Relaxed point defects in SbC2N2F5 (Cmcm)

Each is one defect in a periodic cell, named by the atoms that it adds and removes. Nearby atoms may have rearranged, and its site needn't be the most stable one. Unless it was free, the lattice is the bulk crystal's, which may come from another functional.

Sn in place of one Sb atom (C16F40N16Sb7Sn, charge -1), loosely relaxed in r2SCAN+rVV10:
80
Lattice="-3.3069 7.7145 -6.1879 -3.3069 -7.7145 -6.1879 -13.2278 0 0" pbc="T T T"
C -9.896 -1.092 -10.85
N -9.942 0.068 -10.866
C -16.554 -1.102 -10.824
F -6.59 -0.146 -10.824
F -13.243 0.022 -10.843
N -16.493 0.058 -10.812
Sn -6.598 1.796 -10.825
Sb -13.229 1.889 -10.846
F -11.864 2.081 -9.568
F -14.502 2.09 -9.479
F -8.01 2.051 -9.48
F -5.253 2.053 -9.416
F -11.93 -2.18 -9.102
F -7.935 -2.208 -9.032
F -14.572 -2.088 -9.031
F -5.272 -2.136 -9.006
C -9.772 1.132 -7.858
C -9.762 2.499 -7.89
F -13.131 -0.065 -7.798
F -6.682 -0.058 -7.756
N -9.854 -0.022 -7.771
C -16.683 1.101 -7.813
C -16.693 2.467 -7.845
N -16.591 3.614 -7.796
N -9.866 3.645 -7.823
N -13.296 -4.083 -7.686
Sb -13.207 -1.93 -7.744
Sb -6.623 -1.922 -7.717
N -16.592 -0.054 -7.739
C -13.399 -5.229 -7.616
C -6.441 -5.232 -7.601
N -6.552 -4.086 -7.636
F -11.852 -2.136 -6.456
F -15.189 5.515 -6.46
F -7.955 -2.098 -6.395
F -14.494 -2.002 -6.378
F -5.323 -1.997 -6.363
F -11.247 5.533 -6.412
F -8.604 5.627 -6.44
F -4.619 5.597 -6.444
F -11.916 2.169 -6.069
F -15.113 -5.658 -5.987
F -8.638 -5.653 -6.02
F -4.637 -5.678 -6.049
F -14.559 2.095 -6.018
F -11.278 -5.616 -5.942
F -7.975 2.147 -5.898
F -5.335 2.072 -5.922
N -9.899 -3.65 -4.666
C -9.92 -2.498 -4.661
C -9.936 -1.134 -4.658
N -9.948 0.027 -4.656
F -13.147 0.063 -4.734
Sb -13.208 1.928 -4.724
N -13.262 4.099 -4.676
C -13.271 5.25 -4.654
N -3.304 -3.61 -4.638
C -3.302 -2.456 -4.641
C -3.302 -1.09 -4.643
F -6.71 0.073 -4.571
N -3.305 0.071 -4.649
Sb -6.648 1.939 -4.58
N -6.596 4.108 -4.626
C -6.577 5.26 -4.645
F -14.507 2.062 -3.37
F -11.866 2.141 -3.422
F -5.312 2.104 -3.27
F -7.959 2.171 -3.253
F -11.9 -2.155 -2.912
F -7.979 -2.105 -2.87
F -14.534 -2.039 -2.905
F -5.334 -1.973 -2.904
Sb -13.21 -1.939 -1.575
Sb -6.641 -1.915 -1.558
F -13.137 -0.077 -1.578
N -3.219 -0.037 -1.563
F -6.728 -0.052 -1.49
N -9.999 -0.036 -1.543
C -10.081 1.119 -1.458
C -3.137 1.117 -1.464

Sn in place of one Sb atom (C16F40N16Sb7Sn, charge +1, atomic moments summing to 1.6 μB), loosely relaxed in r2SCAN+rVV10:
80
Lattice="-3.3069 7.7145 -6.1879 -3.3069 -7.7145 -6.1879 -13.2278 0 0" pbc="T T T"
C -16.538 -1.11 -10.83
C -9.919 -1.109 -10.831
F -6.597 -0.139 -10.83
F -13.223 0.026 -10.83
N -16.535 0.055 -10.831
N -9.92 0.056 -10.834
Sn -6.605 1.821 -10.832
Sb -13.225 1.89 -10.828
F -14.545 2.083 -9.498
F -11.899 2.089 -9.511
F -5.213 2.049 -9.448
F -7.994 2.055 -9.448
F -14.552 -2.085 -9.054
F -11.905 -2.08 -9.06
F -7.937 -2.098 -9.048
F -5.282 -2.097 -9.046
C -13.223 -5.231 -7.74
C -6.609 -5.233 -7.735
N -13.217 -4.078 -7.745
N -6.615 -4.08 -7.735
Sb -13.228 -1.887 -7.734
Sb -6.617 -1.886 -7.736
N -16.529 -0.045 -7.704
F -13.223 -0.022 -7.733
N -9.916 -0.046 -7.719
F -6.607 -0.022 -7.742
C -16.532 1.121 -7.717
C -9.914 1.118 -7.729
C -16.533 2.486 -7.734
C -9.915 2.484 -7.739
N -16.526 3.639 -7.738
N -9.922 3.637 -7.739
F -14.545 -2.084 -6.409
F -11.903 -2.092 -6.413
F -7.931 -2.081 -6.404
F -5.291 -2.081 -6.406
F -15.206 5.619 -6.429
F -11.239 5.621 -6.407
F -8.593 5.625 -6.423
F -4.631 5.617 -6.419
F -4.685 -5.659 -6.027
F -15.135 -5.643 -6.026
F -11.246 -5.621 -5.957
F -8.6 -5.624 -5.968
F -14.554 2.099 -5.964
F -11.911 2.091 -5.968
F -7.938 2.101 -5.959
F -5.3 2.093 -5.965
N -3.321 0.053 -4.651
Sb -13.232 1.898 -4.651
N -9.923 -3.632 -4.638
N -3.301 -3.634 -4.635
C -9.924 -2.48 -4.641
C -3.322 -2.479 -4.642
C -9.924 -1.115 -4.645
C -3.329 -1.115 -4.649
F -13.237 0.031 -4.643
N -9.924 0.05 -4.647
F -6.619 0.032 -4.644
Sb -6.616 1.897 -4.636
N -13.232 4.087 -4.643
N -6.613 4.088 -4.635
C -13.232 5.24 -4.643
C -6.612 5.241 -4.638
F -14.55 2.09 -3.321
F -11.911 2.09 -3.325
F -7.934 2.09 -3.314
F -5.292 2.09 -3.322
F -14.554 -2.075 -2.873
F -11.914 -2.071 -2.887
F -7.944 -2.087 -2.866
F -5.302 -2.071 -2.88
Sb -13.23 -1.878 -1.55
N -9.911 -0.047 -1.56
N -3.307 -0.049 -1.569
C -9.916 1.118 -1.555
C -3.303 1.116 -1.559
Sb -6.621 -1.884 -1.548
F -13.231 -0.017 -1.539
F -6.624 -0.023 -1.541

Sn in place of one Sb atom (C16F40N16Sb7Sn, charge -3), loosely relaxed in r2SCAN+rVV10:
80
Lattice="-3.3069 7.7145 -6.1879 -3.3069 -7.7145 -6.1879 -13.2278 0 0" pbc="T T T"
F -6.468 -0.127 -11.081
Sb -13.201 1.429 -10.985
Sn -6.562 1.804 -10.89
C -16.683 -1.171 -10.825
C -9.935 -1.122 -10.811
N -16.662 -0.012 -10.823
N -10.064 0.031 -10.824
F -13.856 -0.332 -10.622
F -8.041 1.926 -9.626
F -14.154 2.026 -9.428
F -5.282 2.006 -9.407
F -10.899 2.949 -9.394
F -7.831 -2.006 -9.324
F -12.068 -2.154 -9.141
F -5.123 -1.957 -9.041
F -14.722 -2.308 -8.903
C -10.196 2.752 -8.22
N -6.515 -4.09 -8.148
C -10.104 1.337 -7.984
Sb -6.611 -2.076 -7.858
C -16.614 1.074 -7.861
C -16.666 2.435 -7.944
N -16.599 3.586 -7.908
F -13.333 -0.137 -7.764
N -10.109 0.196 -7.782
N -13.216 -4.158 -7.687
Sb -13.294 -2.004 -7.72
F -6.605 -0.197 -7.735
N -16.479 -0.068 -7.71
C -13.326 -5.302 -7.6
Sb -9.953 5.638 -7.553
N -9.768 3.621 -7.457
C -6.736 -4.949 -7.284
F -8.107 -2.139 -6.68
F -11.873 -2.128 -6.504
F -15.206 5.437 -6.525
F -4.629 5.549 -6.503
F -5.407 -2.157 -6.376
F -14.499 -2.147 -6.287
F -11.405 5.491 -6.328
F -4.477 -5.575 -6.19
F -12.058 2.158 -6.117
F -8.698 5.727 -6.122
F -7.165 -4.73 -5.996
F -7.844 2.066 -6.001
F -11.385 -5.837 -5.919
F -14.988 -5.521 -5.932
F -14.669 2.012 -5.92
F -5.207 2.098 -5.839
N -9.838 -3.621 -4.806
C -9.802 -2.467 -4.752
F -13.118 0.004 -4.759
C -9.808 -1.102 -4.701
N -9.848 0.056 -4.653
Sb -13.245 1.87 -4.694
N -3.355 -3.614 -4.567
C -3.449 -2.465 -4.576
C -3.484 -1.101 -4.594
F -6.614 0.024 -4.572
N -3.463 0.058 -4.616
Sb -6.619 1.886 -4.607
N -13.358 4.03 -4.631
N -6.585 4.078 -4.614
C -13.373 5.181 -4.629
C -6.578 5.23 -4.614
F -11.827 2.106 -3.476
F -8.01 2.118 -3.352
F -14.457 1.896 -3.279
F -5.41 2.082 -3.187
F -11.926 -2.159 -2.976
F -14.559 -2.035 -2.949
F -7.909 -1.986 -2.785
F -5.23 -1.955 -2.626
Sb -13.225 -1.955 -1.633
F -13.119 -0.099 -1.612
N -10.073 -0.107 -1.547
N -3.261 0.207 -1.508
C -10.062 1.048 -1.448
C -3.327 1.348 -1.322
F -6.726 -0.174 -1.225

Sn in place of one Sb atom (C16F40N16Sb7Sn, atomic moments summing to 0.9 μB), loosely relaxed in r2SCAN+rVV10:
80
Lattice="-3.3069 7.7145 -6.1879 -3.3069 -7.7145 -6.1879 -13.2278 0 0" pbc="T T T"
C -9.92 -1.108 -10.864
N -9.927 0.053 -10.887
C -16.542 -1.106 -10.818
F -6.617 -0.14 -10.843
F -13.231 0.042 -10.844
N -16.53 0.055 -10.798
Sn -6.62 1.804 -10.849
F -11.876 2.093 -9.553
F -14.513 2.088 -9.481
F -8.002 2.056 -9.465
F -5.244 2.049 -9.442
F -11.932 -2.091 -9.1
F -7.939 -2.113 -9.066
F -14.573 -2.087 -9.037
F -5.281 -2.102 -9.04
N -13.224 -4.081 -7.751
N -9.93 -0.044 -7.751
C -9.917 1.117 -7.758
C -9.915 2.483 -7.756
N -16.533 3.622 -7.76
C -13.235 -5.233 -7.741
C -6.596 -5.236 -7.743
N -6.618 -4.084 -7.738
Sb -13.221 -1.91 -7.743
Sb -6.628 -1.903 -7.739
N -16.526 -0.056 -7.672
F -13.216 -0.043 -7.742
F -6.63 -0.04 -7.74
C -16.543 1.105 -7.714
C -16.546 2.47 -7.747
N -9.927 3.635 -7.743
F -14.514 -2.083 -6.392
F -11.875 -2.106 -6.449
F -7.954 -2.098 -6.423
F -5.314 -2.083 -6.403
F -15.213 5.59 -6.44
F -11.231 5.617 -6.397
F -8.59 5.63 -6.444
F -4.639 5.598 -6.449
F -4.677 -5.666 -6.063
F -15.137 -5.664 -6.025
F -8.636 -5.625 -6.015
F -14.558 2.093 -5.972
F -11.92 2.113 -6.007
F -7.952 2.118 -5.957
F -5.307 2.088 -5.975
F -11.277 -5.613 -5.943
Sb -9.921 -5.803 -4.658
N -9.922 -3.633 -4.651
N -3.31 -3.65 -4.658
C -9.923 -2.481 -4.653
C -3.312 -2.496 -4.654
C -9.925 -1.116 -4.655
F -13.205 0.049 -4.664
N -9.928 0.045 -4.656
Sb -13.22 1.916 -4.665
N -13.242 4.092 -4.663
C -6.61 5.242 -4.656
C -3.312 -1.132 -4.65
F -6.637 0.047 -4.642
N -3.308 0.032 -4.645
Sb -6.622 1.914 -4.641
N -6.607 4.09 -4.643
C -13.239 5.244 -4.649
F -11.884 2.118 -3.359
F -14.529 2.085 -3.327
F -7.929 2.11 -3.306
F -5.288 2.092 -3.33
F -14.544 -2.088 -2.898
F -11.908 -2.1 -2.895
F -7.969 -2.106 -2.859
F -5.33 -2.081 -2.907
Sb -13.229 -1.914 -1.572
Sb -6.628 -1.908 -1.558
F -13.221 -0.047 -1.568
N -9.914 -0.045 -1.565
F -6.639 -0.043 -1.558
N -3.32 -0.047 -1.633
C -9.926 1.116 -1.553
C -3.292 1.114 -1.584

One interstitial H atom (C16F40HN16Sb8, charge +1), loosely relaxed in r2SCAN+rVV10:
81
Lattice="-3.3069 7.7145 -6.1879 -3.3069 -7.7145 -6.1879 -13.2278 0 0" pbc="T T T"
H -9.133 0.921 -11.308
N -9.641 -0.067 -11.046
C -9.824 -1.189 -10.903
N -16.535 0.065 -10.868
C -16.508 -1.095 -10.843
F -13.008 0.041 -10.807
Sb -13.09 1.907 -10.805
F -6.673 0.123 -10.695
Sb -6.611 1.992 -10.713
F -18.266 2.231 -9.75
F -14.43 2.045 -9.503
F -11.757 2.096 -9.486
F -5.323 -2.029 -9.15
F -7.677 2.19 -9.195
F -7.965 -1.945 -9.145
F -14.479 -2.102 -9.044
F -11.84 -2.078 -9.043
C -6.677 -5.178 -7.949
N -6.689 -4.028 -7.907
Sb -6.63 -1.852 -7.815
N -16.461 -0.07 -7.758
N -9.929 0.009 -7.798
C -13.195 -5.249 -7.715
N -13.167 -4.097 -7.713
Sb -13.171 -1.915 -7.713
F -13.176 -0.049 -7.7
F -6.564 0.009 -7.737
C -16.433 1.091 -7.738
C -9.95 1.163 -7.672
C -16.444 2.456 -7.721
N -16.492 3.607 -7.717
Sb -16.606 5.767 -7.734
Sb -9.85 5.844 -7.658
C -9.938 2.528 -7.593
N -9.892 3.679 -7.578
F -5.314 -2.151 -6.503
F -7.963 -2.056 -6.508
F -14.498 -2.122 -6.39
F -11.842 -2.113 -6.399
F -4.709 5.526 -6.408
F -15.301 5.677 -6.387
F -8.48 5.696 -6.367
F -11.126 5.747 -6.293
F -15.726 -5.596 -6.183
F -11.054 -5.652 -5.987
F -7.958 2.012 -5.956
F -5.331 2.087 -5.968
F -8.389 -5.638 -5.889
F -14.539 2.125 -5.921
F -11.894 2.081 -5.937
F -5.078 -5.797 -5.441
N -3.451 -3.617 -4.685
C -3.378 -2.467 -4.696
C -3.318 -1.105 -4.7
F -6.573 -0.086 -4.69
N -3.281 0.055 -4.692
Sb -6.634 1.775 -4.656
N -9.819 -3.646 -4.607
C -9.871 -2.495 -4.601
C -9.914 -1.131 -4.608
N -9.938 0.03 -4.625
F -13.252 0.057 -4.592
Sb -13.212 1.925 -4.607
N -6.695 4.016 -4.578
N -13.184 4.102 -4.627
C -6.664 5.165 -4.609
C -13.186 5.254 -4.638
F -7.936 1.939 -3.315
F -5.311 2.024 -3.345
F -14.529 2.142 -3.277
F -11.896 2.097 -3.279
F -14.619 -2.213 -2.862
F -11.965 -2.049 -2.863
F -7.893 -2.068 -2.76
F -5.248 -2.132 -2.81
C -3.336 1.171 -1.726
N -3.282 0.017 -1.614
F -13.444 -0.081 -1.519
N -9.956 -0.06 -1.507
F -6.482 -0.003 -1.55
C -9.924 1.101 -1.522

One interstitial H atom (C16F40HN16Sb8, charge -1), loosely relaxed in r2SCAN+rVV10:
81
Lattice="-3.3069 7.7145 -6.1879 -3.3069 -7.7145 -6.1879 -13.2278 0 0" pbc="T T T"
F -13.047 0.074 -10.897
C -16.389 -1.118 -10.827
N -16.392 0.042 -10.793
N -10.021 -0.007 -10.752
Sb -6.692 1.871 -10.825
C -10.046 -1.167 -10.731
F -6.856 0.011 -10.733
F -14.527 2.063 -9.565
F -5.33 2.006 -9.536
F -11.904 2.187 -9.459
F -7.943 2.194 -9.449
F -14.505 -2.334 -9.118
F -5.353 -2.107 -9.133
F -11.82 -2.315 -9.007
F -7.988 -2.147 -9.011
C -13.233 -4.956 -8.141
F -13.233 -0.277 -7.981
C -6.61 -5.259 -7.755
N -6.604 -4.108 -7.752
N -16.61 -0.036 -7.817
C -16.536 1.122 -7.83
C -16.501 2.486 -7.828
N -16.494 3.638 -7.809
Sb -13.226 -2.147 -7.688
Sb -6.613 -1.94 -7.748
N -9.855 -0.063 -7.693
F -6.625 -0.072 -7.741
C -9.921 1.096 -7.696
C -9.954 2.459 -7.703
N -9.96 3.611 -7.711
N -13.222 -4.1 -7.202
F -5.237 -2.136 -6.487
F -8.511 5.543 -6.497
F -7.871 -2.122 -6.368
F -14.653 -1.892 -6.439
F -4.693 5.509 -6.413
F -15.29 5.652 -6.38
F -11.144 5.683 -6.41
F -11.907 -1.852 -6.331
F -14.496 2.101 -6.184
F -11.076 -5.658 -6.053
F -5.3 2.148 -6.143
F -15.366 -5.835 -6.011
F -4.779 -5.6 -5.885
F -8.441 -5.496 -5.89
F -11.87 2.014 -5.87
F -7.922 2.029 -5.927
C -3.198 -2.53 -4.767
C -3.231 -1.164 -4.765
F -6.408 0.013 -4.755
N -13.245 4.089 -4.76
Sb -9.849 -5.774 -4.661
N -3.243 -3.68 -4.715
C -10.017 -2.439 -4.661
N -3.317 -0.008 -4.735
Sb -13.349 1.92 -4.703
Sb -6.494 1.879 -4.715
N -6.607 4.039 -4.655
C -13.137 5.235 -4.688
N -9.958 -3.59 -4.649
C -10.01 -1.074 -4.624
F -13.423 0.062 -4.613
N -9.949 0.083 -4.552
C -6.705 5.183 -4.569
F -14.826 2.219 -3.566
F -5.073 2.113 -3.509
F -7.69 1.957 -3.282
F -12.208 2.103 -3.229
F -5.297 -2.222 -2.957
H -9.931 2.985 -3.019
F -14.592 -2.135 -2.864
F -7.925 -2.078 -2.876
F -11.949 -1.971 -2.847
Sb -6.558 -1.932 -1.595
F -6.421 -0.074 -1.638
N -3.319 -0.07 -1.583
C -3.31 1.091 -1.572
C -9.92 1.347 -1.645
Sb -13.286 -1.904 -1.529
F -13.446 -0.044 -1.486
N -9.91 0.202 -1.463

One interstitial H atom (C16F40HN16Sb8, atomic moments summing to 0.6 μB), loosely relaxed in r2SCAN+rVV10:
81
Lattice="-3.3069 7.7145 -6.1879 -3.3069 -7.7145 -6.1879 -13.2278 0 0" pbc="T T T"
H -9.223 0.543 -11.373
C -9.808 -1.269 -10.89
N -9.854 -0.068 -10.851
N -16.505 0.076 -10.869
C -16.495 -1.085 -10.848
F -13.197 0.03 -10.804
F -6.479 0.073 -10.786
Sb -13.159 1.893 -10.801
Sb -6.568 1.935 -10.805
F -18.334 2.227 -9.671
F -14.515 2.102 -9.519
F -11.868 2.071 -9.448
F -7.76 2.066 -9.356
F -5.254 -2.087 -9.094
F -7.897 -1.99 -9.097
F -14.61 -2.114 -8.954
F -11.968 -1.947 -8.987
C -6.661 -5.19 -7.853
C -13.165 -5.226 -7.751
N -6.635 -4.039 -7.806
Sb -6.57 -1.855 -7.77
F -6.496 0.003 -7.758
N -13.169 -4.074 -7.725
N -16.555 -0.038 -7.711
N -9.893 -0.031 -7.733
C -16.541 1.123 -7.7
C -9.888 1.13 -7.695
C -16.518 2.487 -7.708
C -9.886 2.495 -7.687
N -16.492 3.638 -7.738
N -9.888 3.647 -7.711
Sb -13.273 -1.89 -7.648
F -13.376 -0.03 -7.587
F -7.901 -2.032 -6.451
F -15.177 5.654 -6.453
F -5.261 -2.139 -6.448
F -11.179 5.645 -6.373
F -8.526 5.62 -6.425
F -4.597 5.622 -6.424
F -14.564 -2.195 -6.309
F -11.928 -2.071 -6.343
F -15.412 -5.549 -6.14
F -11.119 -5.61 -5.99
F -11.911 2.098 -5.975
F -7.948 2.05 -5.966
F -5.294 2.3 -5.951
F -8.465 -5.669 -5.885
F -14.559 2.142 -5.925
F -4.805 -5.799 -5.739
F -6.406 0.077 -4.781
N -3.408 -3.632 -4.669
C -3.366 -2.481 -4.655
N -9.976 0.029 -4.659
C -13.186 5.265 -4.65
N -9.827 -3.645 -4.634
C -9.865 -2.494 -4.638
C -9.916 -1.13 -4.645
C -3.317 -1.117 -4.647
N -3.264 0.042 -4.642
F -13.244 0.072 -4.607
Sb -13.213 1.938 -4.63
Sb -6.607 1.931 -4.641
N -13.185 4.113 -4.643
C -6.71 5.152 -4.527
N -6.906 3.999 -4.369
F -7.937 1.755 -3.308
F -14.513 2.15 -3.28
F -11.872 2.122 -3.323
F -5.287 2.099 -3.292
F -14.546 -2.127 -2.889
F -11.901 -2.081 -2.916
F -5.278 -2.09 -2.885
F -7.915 -2.063 -2.833
C -3.343 1.159 -1.657
Sb -13.21 -1.909 -1.575
F -13.252 -0.041 -1.577
N -3.291 0.001 -1.59
C -9.881 1.124 -1.564
Sb -6.569 -1.892 -1.529
N -9.924 -0.036 -1.546
F -6.542 -0.029 -1.513
